Relaxed structures from a DFT study of a neutral N atom on Si's site in Cl-covered Si(001)-2×1

They can include metastable forms and reference structures, such as a clean host or a free molecule. Learned potentials proposed many of the starting structures, and made any amorphous part.

A slab (Cl16H32NSi223, net moment 1 μB), relaxed in r2SCAN+rVV10 with the first 64 atoms held:
272
Lattice="15.3748 0 0 0 15.3748 0 0 0 32.5" pbc="T T F"
H 1.133 1.922 6
H 2.711 1.922 6
H 4.977 1.922 6
H 6.554 1.922 6
H 8.82 1.922 6
H 10.398 1.922 6
H 12.664 1.922 6
H 14.242 1.922 6
H 1.133 5.766 6
H 2.711 5.766 6
H 4.977 5.766 6
H 6.554 5.766 6
H 8.82 5.766 6
H 10.398 5.766 6
H 12.664 5.766 6
H 14.242 5.766 6
H 1.133 9.609 6
H 2.711 9.609 6
H 4.977 9.609 6
H 6.554 9.609 6
H 8.82 9.609 6
H 10.398 9.609 6
H 12.664 9.609 6
H 14.242 9.609 6
H 1.133 13.453 6
H 2.711 13.453 6
H 4.977 13.453 6
H 6.554 13.453 6
H 8.82 13.453 6
H 10.398 13.453 6
H 12.664 13.453 6
H 14.242 13.453 6
Si 0 1.922 6.968
Si 3.844 1.922 6.968
Si 7.687 1.922 6.968
Si 11.531 1.922 6.968
Si 0 5.766 6.968
Si 3.844 5.766 6.968
Si 7.687 5.766 6.968
Si 11.531 5.766 6.968
Si 0 9.609 6.968
Si 3.844 9.609 6.968
Si 7.687 9.609 6.968
Si 11.531 9.609 6.968
Si 0 13.453 6.968
Si 3.844 13.453 6.968
Si 7.687 13.453 6.968
Si 11.531 13.453 6.968
Si 0 0 8.327
Si 3.844 0 8.327
Si 7.687 0 8.327
Si 11.531 0 8.327
Si 0 3.844 8.327
Si 3.844 3.844 8.327
Si 7.687 3.844 8.327
Si 11.531 3.844 8.327
Si 0 7.687 8.327
Si 3.844 7.687 8.327
Si 7.687 7.687 8.327
Si 11.531 7.687 8.327
Si 0 11.531 8.327
Si 3.844 11.531 8.327
Si 7.687 11.531 8.327
Si 11.531 11.531 8.327
Si 1.922 0 9.68
Si 5.765 0 9.686
Si 9.609 0 9.681
Si 13.453 0 9.687
Si 1.921 3.844 9.681
Si 5.765 3.843 9.687
Si 9.609 3.843 9.682
Si 13.454 3.843 9.688
Si 1.922 7.687 9.681
Si 5.765 7.687 9.688
Si 9.609 7.687 9.682
Si 13.453 7.687 9.688
Si 1.922 11.53 9.68
Si 5.765 11.532 9.687
Si 9.609 11.531 9.681
Si 13.454 11.532 9.688
Si 1.921 1.921 11.036
Si 5.764 1.921 11.048
Si 9.609 1.921 11.038
Si 1.922 5.765 11.036
Si 5.764 5.765 11.048
Si 9.609 5.765 11.037
Si 13.455 5.765 11.049
Si 1.921 9.61 11.037
Si 5.764 9.61 11.048
Si 9.609 9.61 11.037
Si 13.455 9.61 11.049
Si 1.922 13.453 11.033
Si 5.764 13.454 11.048
Si 9.609 13.454 11.037
Si 13.455 13.455 11.05
Si 13.455 1.92 11.05
Si 0.009 1.918 12.405
Si 3.834 1.921 12.4
Si 7.692 1.92 12.4
Si 11.526 1.92 12.401
Si 0.009 5.764 12.404
Si 3.836 5.765 12.401
Si 7.693 5.764 12.401
Si 11.526 5.765 12.401
Si 0.008 9.611 12.404
Si 3.835 9.611 12.402
Si 7.693 9.61 12.4
Si 11.525 9.611 12.401
Si 0.011 13.455 12.401
Si 3.834 13.454 12.4
Si 7.692 13.454 12.399
Si 11.525 13.455 12.401
Si 3.826 0 13.76
Si 7.694 -0.001 13.761
Si 11.523 0 13.763
Si 0.014 3.84 13.763
Si 3.831 3.842 13.759
Si 7.695 3.841 13.759
Si 11.523 3.841 13.759
Si 0.014 7.687 13.761
Si 3.831 7.688 13.759
Si 7.696 7.687 13.757
Si 11.523 7.688 13.758
Si 0.013 11.536 13.761
Si 3.831 11.534 13.759
Si 7.695 11.534 13.758
Si 11.522 11.534 13.759
Si 0.022 15.372 13.769
Si 5.756 -0.001 15.093
Si 9.607 0 15.14
Si 1.924 3.84 15.146
Si 5.762 3.84 15.096
Si 9.609 3.838 15.135
Si 13.455 3.839 15.098
Si 1.923 7.688 15.146
Si 5.763 7.687 15.094
Si 9.609 7.687 15.135
Si 13.456 7.688 15.096
Si 1.923 11.537 15.145
Si 5.762 11.536 15.095
Si 9.608 11.537 15.135
Si 13.455 11.537 15.096
Si 13.46 15.37 15.097
Si 1.929 0 15.164
Si 5.757 1.916 16.445
Si 13.465 1.914 16.446
Si 5.759 5.763 16.441
Si 13.459 5.765 16.444
Si 5.759 9.612 16.44
Si 13.461 9.615 16.441
Si 5.756 13.457 16.447
Si 1.933 1.929 16.533
Si 9.607 1.92 16.509
Si 1.924 5.762 16.51
Si 9.608 5.761 16.496
Si 1.922 9.615 16.509
Si 9.606 9.613 16.496
Si 1.93 13.447 16.533
Si 9.605 13.455 16.509
Si 13.456 13.453 16.456
Si 7.643 1.912 17.83
Si 11.571 1.904 17.823
Si 3.876 5.764 17.841
Si 7.653 5.758 17.82
Si 11.562 5.759 17.822
Si 15.345 5.763 17.839
Si 3.874 9.616 17.838
Si 7.652 9.615 17.82
Si 11.564 9.62 17.816
Si 15.345 9.612 17.839
Si 7.645 13.463 17.83
Si 11.557 13.461 17.84
Si 3.891 1.932 17.868
Si 15.346 1.927 17.852
Si 3.888 13.443 17.868
Si 15.342 13.45 17.853
Si 3.902 0 19.22
Si 7.639 0.001 19.204
Si 11.57 0.001 19.212
Si 15.33 0.002 19.207
Si 7.623 3.835 19.178
Si 11.596 3.826 19.166
Si 3.915 3.864 19.232
Si 15.331 3.852 19.215
Si 3.879 7.692 19.186
Si 7.629 7.686 19.163
Si 11.585 7.698 19.159
Si 15.337 7.687 19.192
Si 3.912 11.512 19.233
Si 7.617 11.539 19.176
Si 11.58 11.53 19.188
Si 15.328 11.524 19.213
Si 9.612 3.775 20.384
Si 9.603 7.686 20.403
Si 9.581 11.572 20.42
Si 1.925 0 20.471
Si 9.599 0 20.483
Si 1.933 3.851 20.474
Si 1.923 7.69 20.468
Si 1.928 11.523 20.475
Si 5.758 7.696 20.618
Si 13.448 7.688 20.621
Si 5.78 -0.001 20.674
Si 13.452 0.004 20.657
Si 5.8 3.887 20.701
Si 13.44 3.852 20.656
Si 5.799 11.492 20.698
Si 13.438 11.525 20.658
Si 9.635 5.704 21.638
Si 9.635 9.634 21.678
Si 1.925 1.924 21.795
Si 9.6 1.928 21.802
Si 1.938 5.772 21.804
Si 1.93 9.604 21.805
Si 9.599 13.449 21.801
Si 1.927 13.45 21.796
Si 13.422 5.791 22.037
Si 13.42 9.585 22.031
Si 13.453 13.452 22.047
Si 5.779 1.939 22.058
Si 13.446 1.929 22.051
Si 5.818 5.854 22.092
Si 5.839 9.538 22.092
Si 5.782 13.435 22.06
Si 11.357 5.779 23.222
Si 7.946 6.049 23.205
Si 11.36 9.594 23.239
Si 0.098 1.926 23.284
Si 3.751 1.925 23.284
Si 11.424 1.938 23.293
Si 7.788 2.005 23.31
Si 0.079 5.762 23.259
Si 3.762 5.797 23.317
Si 0.074 9.614 23.265
Si 3.763 9.575 23.304
Si 0.101 13.448 23.286
Si 3.753 13.444 23.285
Si 7.794 13.361 23.312
Si 11.432 13.451 23.281
N 8.581 7.667 23.726
Si 7.601 9.174 23.747
Si 10.311 7.688 24.189
Si 0.718 0 24.495
Si 8.39 -0.001 24.499
Si 10.809 0.003 24.493
Si 0.717 3.854 24.489
Si 3.137 3.851 24.494
Si 10.806 3.881 24.483
Si 8.402 4.035 24.49
Si 0.641 7.687 24.47
Si 3.049 7.686 24.545
Si 8.46 11.366 24.527
Si 0.722 11.52 24.494
Si 3.143 11.513 24.49
Si 10.85 11.505 24.473
Si 3.136 15.372 24.495
Cl 6.342 8.729 25.376
Cl 10.399 7.7 26.244
Cl 0.01 0.001 26.428
Cl 7.702 0.041 26.439
Cl 3.832 3.823 26.432
Cl 0.024 3.857 26.428
Cl 11.568 3.941 26.395
Cl 7.689 4.05 26.421
Cl 15.185 7.686 26.357
Cl 11.64 11.448 26.373
Cl 0.043 11.521 26.437
Cl 3.846 11.533 26.425
Cl 3.84 15.371 26.429
Cl 11.515 15.372 26.428
Cl 7.887 11.611 26.495
Cl 3.495 7.62 26.555

A slab (Cl16H32NSi223, net moment 1 μB), relaxed in r2SCAN+rVV10 with the first 64 atoms held:
272
Lattice="15.3748 0 0 0 15.3748 0 0 0 32.5" pbc="T T F"
H 1.133 1.922 6
H 2.711 1.922 6
H 4.977 1.922 6
H 6.554 1.922 6
H 8.82 1.922 6
H 10.398 1.922 6
H 12.664 1.922 6
H 14.242 1.922 6
H 1.133 5.766 6
H 2.711 5.766 6
H 4.977 5.766 6
H 6.554 5.766 6
H 8.82 5.766 6
H 10.398 5.766 6
H 12.664 5.766 6
H 14.242 5.766 6
H 1.133 9.609 6
H 2.711 9.609 6
H 4.977 9.609 6
H 6.554 9.609 6
H 8.82 9.609 6
H 10.398 9.609 6
H 12.664 9.609 6
H 14.242 9.609 6
H 1.133 13.453 6
H 2.711 13.453 6
H 4.977 13.453 6
H 6.554 13.453 6
H 8.82 13.453 6
H 10.398 13.453 6
H 12.664 13.453 6
H 14.242 13.453 6
Si 0 1.922 6.968
Si 3.844 1.922 6.968
Si 7.687 1.922 6.968
Si 11.531 1.922 6.968
Si 0 5.766 6.968
Si 3.844 5.766 6.968
Si 7.687 5.766 6.968
Si 11.531 5.766 6.968
Si 0 9.609 6.968
Si 3.844 9.609 6.968
Si 7.687 9.609 6.968
Si 11.531 9.609 6.968
Si 0 13.453 6.968
Si 3.844 13.453 6.968
Si 7.687 13.453 6.968
Si 11.531 13.453 6.968
Si 0 0 8.327
Si 3.844 0 8.327
Si 7.687 0 8.327
Si 11.531 0 8.327
Si 0 3.844 8.327
Si 3.844 3.844 8.327
Si 7.687 3.844 8.327
Si 11.531 3.844 8.327
Si 0 7.687 8.327
Si 3.844 7.687 8.327
Si 7.687 7.687 8.327
Si 11.531 7.687 8.327
Si 0 11.531 8.327
Si 3.844 11.531 8.327
Si 7.687 11.531 8.327
Si 11.531 11.531 8.327
Si 1.921 -0.002 9.683
Si 5.766 0 9.687
Si 9.61 0 9.681
Si 13.452 0 9.686
Si 1.922 3.844 9.682
Si 5.766 3.844 9.687
Si 9.61 3.844 9.681
Si 13.453 3.844 9.687
Si 1.922 7.687 9.682
Si 5.766 7.687 9.687
Si 9.61 7.687 9.681
Si 13.453 7.687 9.687
Si 1.921 11.533 9.683
Si 5.766 11.531 9.687
Si 9.61 11.531 9.681
Si 13.452 11.531 9.686
Si 1.922 1.922 11.037
Si 5.767 1.922 11.047
Si 9.61 1.922 11.037
Si 13.452 1.922 11.047
Si 1.921 5.766 11.039
Si 5.767 5.766 11.047
Si 9.61 5.766 11.037
Si 13.452 5.766 11.047
Si 1.922 9.61 11.037
Si 5.767 9.609 11.047
Si 9.61 9.609 11.037
Si 13.452 9.609 11.047
Si 1.919 13.453 11.044
Si 5.768 13.453 11.048
Si 9.61 13.453 11.038
Si 13.45 13.453 11.047
Si 0.004 1.921 12.4
Si 3.839 1.922 12.399
Si 7.696 1.922 12.4
Si 11.525 1.923 12.402
Si 0.003 5.765 12.402
Si 3.838 5.766 12.4
Si 7.695 5.765 12.401
Si 11.525 5.766 12.402
Si 0.004 9.61 12.4
Si 3.839 9.61 12.399
Si 7.695 9.609 12.4
Si 11.525 9.609 12.402
Si 3.841 13.453 12.401
Si 7.696 13.453 12.403
Si 11.525 13.453 12.404
Si 15.371 13.453 12.405
Si 0.001 0.003 13.763
Si 3.839 0.001 13.759
Si 7.7 0.001 13.761
Si 11.521 0.002 13.763
Si 0.006 3.841 13.759
Si 3.836 3.843 13.758
Si 7.7 3.843 13.759
Si 11.521 3.844 13.761
Si 0.006 7.689 13.759
Si 3.836 7.689 13.758
Si 7.7 7.687 13.759
Si 11.521 7.688 13.761
Si 0.001 11.528 13.763
Si 3.838 11.53 13.759
Si 7.7 11.529 13.761
Si 11.521 11.53 13.763
Si 5.771 0.004 15.1
Si 9.611 0.003 15.144
Si 13.446 0.01 15.11
Si 1.921 3.84 15.131
Si 5.769 3.843 15.097
Si 9.61 3.844 15.141
Si 13.451 3.843 15.103
Si 1.921 7.691 15.131
Si 5.769 7.688 15.097
Si 9.61 7.687 15.141
Si 13.451 7.688 15.103
Si 1.92 11.537 15.129
Si 5.771 11.528 15.1
Si 9.611 11.528 15.144
Si 13.446 11.521 15.11
Si 1.921 15.369 15.129
Si 5.77 5.766 16.445
Si 5.77 13.453 16.445
Si 13.458 13.453 16.446
Si 1.918 1.913 16.491
Si 5.773 1.926 16.453
Si 9.61 1.926 16.514
Si 13.437 1.933 16.471
Si 1.92 5.766 16.491
Si 9.611 5.766 16.509
Si 13.454 5.766 16.452
Si 1.918 9.618 16.491
Si 5.773 9.605 16.453
Si 9.61 9.606 16.514
Si 13.437 9.598 16.471
Si 1.928 13.453 16.502
Si 9.613 13.453 16.506
Si 3.867 1.911 17.818
Si 7.664 1.932 17.85
Si 15.348 1.917 17.83
Si 3.87 5.765 17.817
Si 7.66 5.766 17.839
Si 11.562 5.765 17.842
Si 15.351 5.766 17.83
Si 3.867 9.62 17.818
Si 7.664 9.599 17.849
Si 15.348 9.614 17.83
Si 3.881 13.453 17.834
Si 7.66 13.453 17.833
Si 11.569 13.453 17.83
Si 15.352 13.453 17.831
Si 11.542 1.943 17.874
Si 11.542 9.587 17.874
Si 3.897 0 19.193
Si 7.646 0 19.193
Si 3.874 3.836 19.16
Si 15.342 3.839 19.182
Si 7.647 3.858 19.214
Si 11.55 3.881 19.243
Si 11.55 7.65 19.243
Si 3.874 7.695 19.16
Si 7.647 7.673 19.214
Si 15.342 7.692 19.182
Si 3.897 11.531 19.193
Si 7.646 11.531 19.193
Si 11.581 11.536 19.196
Si 15.338 11.534 19.193
Si 11.581 15.369 19.196
Si 15.338 15.372 19.193
Si 1.931 -0.001 20.457
Si 1.931 3.842 20.454
Si 9.579 3.898 20.547
Si 9.579 7.634 20.547
Si 1.931 7.689 20.454
Si 1.931 11.532 20.457
Si 9.614 11.544 20.454
Si 9.614 15.362 20.454
Si 5.776 0.003 20.646
Si 5.738 3.844 20.608
Si 13.473 3.838 20.631
Si 5.738 7.687 20.608
Si 13.472 7.693 20.631
Si 5.776 11.528 20.646
Si 13.462 11.538 20.641
Si 13.461 15.368 20.641
Si 1.941 1.922 21.784
Si 9.638 1.913 21.763
Si 1.944 5.766 21.778
Si 1.941 9.609 21.784
Si 9.638 9.618 21.763
Si 1.927 13.453 21.785
Si 9.599 13.453 21.798
Si 5.669 5.766 21.94
Si 5.779 1.944 22.014
Si 13.475 1.917 22.025
Si 9.619 5.766 22.017
Si 13.543 5.766 21.994
Si 5.779 9.587 22.014
Si 13.475 9.614 22.025
Si 5.779 13.453 22.038
Si 13.451 13.453 22.046
Si 7.812 2.087 23.219
Si 7.812 9.444 23.219
Si 0.114 1.92 23.269
Si 3.769 1.924 23.273
Si 11.462 1.915 23.263
Si 0.139 5.765 23.269
Si 3.755 5.765 23.282
Si 11.61 5.766 23.292
Si 0.114 9.611 23.269
Si 3.769 9.607 23.273
Si 11.462 9.617 23.263
Si 0.103 13.453 23.277
Si 3.756 13.453 23.27
Si 7.785 13.453 23.303
Si 11.422 13.453 23.285
N 8.436 5.766 23.408
Si 8.545 4.171 24.235
Si 8.545 7.361 24.235
Si 0.728 0.001 24.487
Si 3.145 0.001 24.484
Si 10.809 0.014 24.486
Si 8.389 0.105 24.473
Si 0.728 3.84 24.485
Si 3.142 3.839 24.492
Si 10.918 3.859 24.467
Si 0.728 7.691 24.485
Si 3.142 7.692 24.492
Si 10.918 7.672 24.467
Si 8.389 11.426 24.473
Si 0.728 11.531 24.487
Si 3.145 11.53 24.484
Si 10.809 11.517 24.486
Cl 7.612 4.141 26.058
Cl 7.613 7.391 26.059
Cl 0.02 0.006 26.42
Cl 11.508 0.004 26.423
Cl 7.695 0.104 26.413
Cl 3.83 3.839 26.433
Cl 11.474 3.803 26.448
Cl 15.372 3.848 26.411
Cl 3.831 7.692 26.433
Cl 11.473 7.729 26.448
Cl 15.372 7.683 26.41
Cl 7.695 11.427 26.413
Cl 0.02 11.525 26.42
Cl 3.848 11.535 26.419
Cl 11.508 11.527 26.423
Cl 3.849 15.371 26.419

A slab (Cl16H32NSi223, net moment 1 μB), relaxed in r2SCAN+rVV10 with the first 64 atoms held:
272
Lattice="15.3748 0 0 0 15.3748 0 0 0 32.5" pbc="T T F"
H 1.133 1.922 6
H 2.711 1.922 6
H 4.977 1.922 6
H 6.554 1.922 6
H 8.82 1.922 6
H 10.398 1.922 6
H 12.664 1.922 6
H 14.242 1.922 6
H 1.133 5.766 6
H 2.711 5.766 6
H 4.977 5.766 6
H 6.554 5.766 6
H 8.82 5.766 6
H 10.398 5.766 6
H 12.664 5.766 6
H 14.242 5.766 6
H 1.133 9.609 6
H 2.711 9.609 6
H 4.977 9.609 6
H 6.554 9.609 6
H 8.82 9.609 6
H 10.398 9.609 6
H 12.664 9.609 6
H 14.242 9.609 6
H 1.133 13.453 6
H 2.711 13.453 6
H 4.977 13.453 6
H 6.554 13.453 6
H 8.82 13.453 6
H 10.398 13.453 6
H 12.664 13.453 6
H 14.242 13.453 6
Si 0 1.922 6.968
Si 3.844 1.922 6.968
Si 7.687 1.922 6.968
Si 11.531 1.922 6.968
Si 0 5.766 6.968
Si 3.844 5.766 6.968
Si 7.687 5.766 6.968
Si 11.531 5.766 6.968
Si 0 9.609 6.968
Si 3.844 9.609 6.968
Si 7.687 9.609 6.968
Si 11.531 9.609 6.968
Si 0 13.453 6.968
Si 3.844 13.453 6.968
Si 7.687 13.453 6.968
Si 11.531 13.453 6.968
Si 0 0 8.327
Si 3.844 0 8.327
Si 7.687 0 8.327
Si 11.531 0 8.327
Si 0 3.844 8.327
Si 3.844 3.844 8.327
Si 7.687 3.844 8.327
Si 11.531 3.844 8.327
Si 0 7.687 8.327
Si 3.844 7.687 8.327
Si 7.687 7.687 8.327
Si 11.531 7.687 8.327
Si 0 11.531 8.327
Si 3.844 11.531 8.327
Si 7.687 11.531 8.327
Si 11.531 11.531 8.327
Si 1.92 -0.001 9.683
Si 5.765 0 9.688
Si 9.61 -0.001 9.682
Si 13.454 -0.001 9.688
Si 1.921 3.844 9.682
Si 5.765 3.844 9.687
Si 9.61 3.844 9.681
Si 13.454 3.844 9.687
Si 1.921 7.688 9.681
Si 5.765 7.688 9.687
Si 9.61 7.688 9.681
Si 13.453 7.687 9.686
Si 1.921 11.531 9.681
Si 5.765 11.531 9.687
Si 9.61 11.531 9.681
Si 13.454 11.53 9.686
Si 1.919 1.922 11.038
Si 5.765 1.922 11.048
Si 9.611 1.922 11.037
Si 13.455 1.922 11.048
Si 1.92 5.767 11.038
Si 5.765 5.767 11.048
Si 9.611 5.767 11.037
Si 13.454 5.767 11.048
Si 1.919 9.61 11.036
Si 5.765 9.61 11.048
Si 9.611 9.609 11.036
Si 13.453 9.609 11.046
Si 1.916 13.451 11.038
Si 5.764 13.452 11.048
Si 9.612 13.451 11.038
Si 13.457 13.45 11.048
Si 0.006 1.923 12.406
Si 3.835 1.923 12.4
Si 7.695 1.921 12.4
Si 11.528 1.923 12.401
Si 0.006 5.769 12.405
Si 3.835 5.769 12.4
Si 7.695 5.767 12.399
Si 11.527 5.768 12.401
Si 0.005 9.608 12.402
Si 3.834 9.611 12.399
Si 7.695 9.61 12.398
Si 11.527 9.61 12.4
Si 0.005 13.444 12.412
Si 7.695 13.45 12.4
Si 3.832 13.452 12.398
Si 11.531 13.451 12.401
Si 3.829 -0.001 13.755
Si 11.529 -0.001 13.756
Si 0.008 3.848 13.765
Si 3.83 3.847 13.757
Si 7.699 3.844 13.756
Si 11.525 3.847 13.759
Si 0.009 7.692 13.766
Si 3.831 7.691 13.759
Si 7.699 7.689 13.758
Si 11.525 7.69 13.761
Si 0.006 11.518 13.776
Si 3.825 11.532 13.758
Si 7.699 11.528 13.76
Si 11.528 11.529 13.761
Si 0.008 15.372 13.762
Si 7.7 15.372 13.756
Si 13.454 0.001 15.106
Si 1.922 3.849 15.143
Si 5.764 3.846 15.089
Si 9.613 3.847 15.134
Si 13.452 3.852 15.106
Si 1.922 7.693 15.144
Si 5.765 7.692 15.092
Si 9.612 7.692 15.137
Si 13.452 7.694 15.106
Si 5.759 11.53 15.088
Si 9.616 11.531 15.136
Si 13.448 11.518 15.119
Si 1.92 15.373 15.14
Si 5.763 15.368 15.086
Si 9.617 15.369 15.13
Si 1.922 11.519 15.153
Si 5.759 1.917 16.427
Si 5.765 5.769 16.438
Si 5.76 9.615 16.442
Si 5.762 13.448 16.439
Si 1.915 1.924 16.504
Si 9.62 1.917 16.489
Si 13.457 1.929 16.454
Si 1.923 5.774 16.511
Si 9.612 5.77 16.501
Si 13.453 5.777 16.459
Si 1.935 9.599 16.535
Si 9.617 9.613 16.506
Si 13.443 9.596 16.486
Si 1.913 13.449 16.506
Si 9.615 13.451 16.504
Si 13.451 13.45 16.454
Si 3.872 1.913 17.82
Si 7.659 1.906 17.794
Si 11.562 1.928 17.835
Si 15.345 1.937 17.849
Si 3.881 5.77 17.834
Si 7.656 5.771 17.821
Si 11.557 5.78 17.843
Si 15.347 5.777 17.845
Si 7.657 9.634 17.813
Si 3.869 13.432 17.824
Si 7.656 13.447 17.821
Si 11.563 13.449 17.844
Si 15.339 13.464 17.845
Si 3.898 9.584 17.87
Si 11.541 9.595 17.881
Si 15.351 9.608 17.859
Si 7.646 3.821 19.139
Si 11.576 0.006 19.191
Si 15.313 0.016 19.208
Si 3.881 3.84 19.169
Si 11.584 3.858 19.188
Si 15.336 3.864 19.213
Si 3.939 7.654 19.246
Si 7.641 7.717 19.155
Si 15.347 7.685 19.223
Si 3.902 11.522 19.206
Si 7.65 11.538 19.196
Si 11.573 11.534 19.221
Si 15.334 11.543 19.204
Si 3.865 15.357 19.165
Si 7.63 15.37 19.165
Si 11.539 7.666 19.259
Si 9.596 0.004 20.427
Si 9.6 3.864 20.417
Si 1.939 3.85 20.467
Si 1.956 7.67 20.484
Si 9.529 7.691 20.511
Si 1.93 11.528 20.464
Si 9.603 11.544 20.487
Si 1.913 15.371 20.455
Si 5.773 3.809 20.577
Si 13.448 3.875 20.649
Si 5.738 15.338 20.592
Si 13.434 0.038 20.666
Si 5.857 7.644 20.696
Si 13.454 7.706 20.659
Si 5.784 11.517 20.654
Si 13.462 11.556 20.659
Si 9.567 1.934 21.726
Si 1.906 1.919 21.781
Si 9.342 5.737 21.803
Si 2.042 5.753 21.822
Si 1.948 9.606 21.791
Si 9.601 9.629 21.829
Si 1.918 13.452 21.787
Si 9.599 13.49 21.791
Si 5.709 1.883 21.95
Si 6.118 5.65 22.015
Si 13.418 5.793 22.047
Si 13.481 9.633 22.05
Si 5.763 13.454 22.028
Si 13.41 1.975 22.064
Si 5.807 9.598 22.06
Si 13.446 13.486 22.051
N 7.794 5.382 22.686
Si 7.701 1.989 23.168
Si 11.3 5.865 23.224
Si 0.083 1.936 23.275
Si 3.737 1.916 23.26
Si 11.343 2.028 23.267
Si 3.975 5.73 23.288
Si 0.132 5.772 23.264
Si 0.135 9.597 23.293
Si 3.779 9.606 23.273
Si 7.8 9.697 23.344
Si 11.459 9.68 23.282
Si 0.097 13.456 23.283
Si 3.747 13.453 23.27
Si 11.42 13.536 23.287
Si 7.773 13.562 23.277
Si 8.15 4.16 23.93
Si 10.54 3.989 24.369
Si 0.709 0.01 24.487
Si 3.127 0 24.483
Si 8.361 0.141 24.477
Si 10.774 0.1 24.486
Si 3.169 3.849 24.487
Si 0.742 3.857 24.473
Si 3.239 7.65 24.465
Si 0.806 7.666 24.489
Si 10.886 7.78 24.526
Si 0.732 11.531 24.494
Si 3.149 11.527 24.49
Si 10.817 11.607 24.494
Si 8.403 11.655 24.503
Si 8.529 7.956 24.735
Cl 7.101 4.65 25.63
Cl 0.005 0.005 26.422
Cl 11.486 0.094 26.418
Cl 7.638 0.186 26.404
Cl 0.006 3.851 26.398
Cl 10.826 3.925 26.408
Cl 0.179 7.672 26.45
Cl 3.956 7.695 26.398
Cl 11.82 7.651 26.355
Cl 0.027 11.528 26.429
Cl 3.861 11.536 26.421
Cl 11.527 11.573 26.427
Cl 7.705 11.715 26.438
Cl 3.832 15.367 26.417
Cl 3.752 3.773 26.462
Cl 7.958 8.1 26.701
